Relaxed point defects in Ga2Mo3O12 (Pbcn)

Each is one defect in a periodic cell, named by the atoms that it adds and removes. Nearby atoms may have rearranged, and its site needn't be the most stable one. Unless it was free, the lattice is the bulk crystal's, which may come from another functional.

One O vacancy (Ga16Mo24O95), relaxed in r2SCAN:
135
Lattice="0 9.1998 9.2736 0 0 -18.5471 -12.7137 -18.3995 -9.2736" pbc="T T T"
O -9.356 -11.883 -23.013
O -12.325 -16.582 -22.459
O -11.832 -12.668 -22.1
Mo -6.437 -8.991 -20.902
O -7.703 -10.003 -20.193
O -11.682 -14.608 -20.023
O -4.772 -5.429 -19.548
Ga -11.174 -16.104 -18.892
O -3.287 -3.134 -18.56
O -9.672 -11.071 -18.416
Ga -4.859 -6.946 -18.325
O -6.891 -6.527 -18.118
O -12.471 -10.622 -17.947
O -10.601 -8.395 -17.831
Mo -8.313 -5.689 -17.569
O -7.237 -10.249 -17.509
Mo -10.848 -10.111 -17.505
O -11.942 -15.185 -17.349
O -4.392 -5.776 -16.851
O -2.239 -1.324 -16.695
Mo -12.646 -14.011 -16.251
O -8.639 -6.079 -15.9
O -10.656 -10.351 -15.765
O -11.349 -13.014 -15.579
O -7.355 -8.47 -15.274
O -5.54 -1.43 -15.204
Mo -4.534 -5.547 -15.099
Mo -1.813 -0.982 -15.022
O -4.354 -3.828 -14.784
O -1.499 0.744 -14.828
O -6.145 -6.071 -14.62
Ga -11.195 -11.519 -14.283
Ga -7.889 -6.907 -14.241
O -9.346 -11.937 -13.915
O -9.594 -7.741 -13.917
O -3.105 -1.492 -13.943
Ga -4.811 -2.334 -13.635
Ga -1.457 2.306 -13.644
O -6.575 -3.167 -13.271
O -12.308 -16.534 -13.178
O -8.432 -5.354 -13.221
O -11.135 -10.012 -13.018
O -11.759 -12.756 -12.871
Mo -10.86 -8.276 -12.819
Mo -8.201 -3.653 -12.827
O -7.17 -7.715 -12.629
O -5.357 -0.805 -12.568
O -1.311 3.849 -12.403
O -4.102 -3.279 -12.08
O -2.096 1.218 -12.131
Mo -12.64 -13.583 -11.588
Mo -6.401 -8.938 -11.628
Mo -0.063 4.843 -11.638
O -10.442 -7.907 -11.145
O -8.408 -3.451 -11.083
O -7.646 -9.956 -10.895
O -11.483 -14.568 -10.68
O -0.832 5.972 -10.537
Mo -4.496 -3.636 -10.397
Mo -1.84 0.926 -10.41
O -5.469 1.01 -10.392
O -4.824 -5.361 -10.219
O -1.977 -0.807 -10.123
O -5.933 -2.7 -9.991
O -0.222 1.456 -9.981
Ga -7.841 -2.299 -9.608
O -3.021 1.801 -9.425
O -9.468 -6.048 -9.3
O -3.173 -3.155 -9.34
O -9.695 -10.978 -9.178
Ga -4.818 -6.926 -9.007
Ga -1.549 6.949 -9.004
O -12.462 -10.612 -8.567
O -6.722 -6.498 -8.648
O -10.68 -8.37 -8.449
O -7.836 -3.832 -8.39
O -7.236 -10.366 -8.211
Mo -10.838 -10.097 -8.157
Mo -8.156 -5.566 -8.235
O -11.688 -15.129 -8.056
O -1.037 5.429 -7.87
O -5.069 0.816 -7.707
O -4.292 -5.79 -7.507
O -2.211 -1.341 -7.421
Mo -12.536 -14.032 -6.97
Mo -6.283 -0.254 -6.991
O -8.554 -5.939 -6.559
O -10.559 -10.373 -6.434
O -11.334 -12.992 -6.199
O -7.375 -8.434 -6.083
O -5.491 -1.456 -5.988
Mo -4.481 -5.56 -5.77
Mo -1.802 -0.934 -5.753
O -0.819 3.552 -5.703
O -1.529 0.805 -5.59
O -4.294 -3.843 -5.434
O -0.367 7.292 -5.357
O -6.09 -6.094 -5.305
Ga -7.876 -6.891 -4.993
Ga -11.182 -11.452 -4.925
O -3.304 2.787 -4.91
O -9.604 -7.697 -4.684
O -3.082 -1.47 -4.669
Ga -4.795 -2.307 -4.366
Ga -1.477 2.336 -4.327
O -6.575 -3.122 -4.022
O -8.371 -5.363 -3.889
O -11.103 -9.931 -3.673
Mo -8.209 -3.628 -3.627
Mo -10.824 -8.189 -3.517
O -7.181 -7.792 -3.4
O -5.356 -0.753 -3.337
O -1.223 3.829 -3.003
O -2.156 1.243 -2.909
O -4.144 -3.22 -2.756
O -10.285 -7.754 -1.885
O -8.52 -3.321 -1.917
Mo -1.878 0.949 -1.167
O -0.647 6.01 -1.244
Mo -4.55 -3.672 -1.103
O -5.422 1.05 -1.128
O -2.068 -0.794 -0.851
O -0.28 1.424 -0.785
O -6.067 -2.877 -0.677
Ga -7.906 -2.276 -0.387
Ga -10.584 -6.685 -0.257
O -3.005 1.887 -0.146
Ga -1.476 6.898 0.295
O -8.259 -3.971 0.685
O -0.94 5.386 1.399
O -5.042 0.738 1.542
Mo -6.296 -0.272 2.265
O -0.743 3.454 3.497
O -0.325 7.404 3.932
O -3.272 2.727 4.409
